Relaxed crystal structures

Zr3Ta2C5 (R-3m), relaxed in PBEsol:
{"group": "R-3m", "cell": {"a": 3.226, "c": 39.702}, "sites": [["Zr", "3a", 0, 0, 0], ["Zr", "6c", 0, 0, 0.2008], ["Ta", "6c", 0, 0, 0.3995], ["C", "3b", 0, 0, 0.5], ["C", "6c", 0, 0, 0.0973], ["C", "6c", 0, 0, 0.2985]]}

Zr5Sn2C3 (R-3m), relaxed in PBEsol:
{"group": "R-3m", "cell": {"a": 3.342, "c": 51.58}, "sites": [["Zr", "3a", 0, 0, 0], ["Zr", "6c", 0, 0, 0.1906], ["Zr", "6c", 0, 0, 0.2838], ["Sn", "6c", 0, 0, 0.096], ["C", "3b", 0, 0, 0.5], ["C", "6c", 0, 0, 0.3602]]}
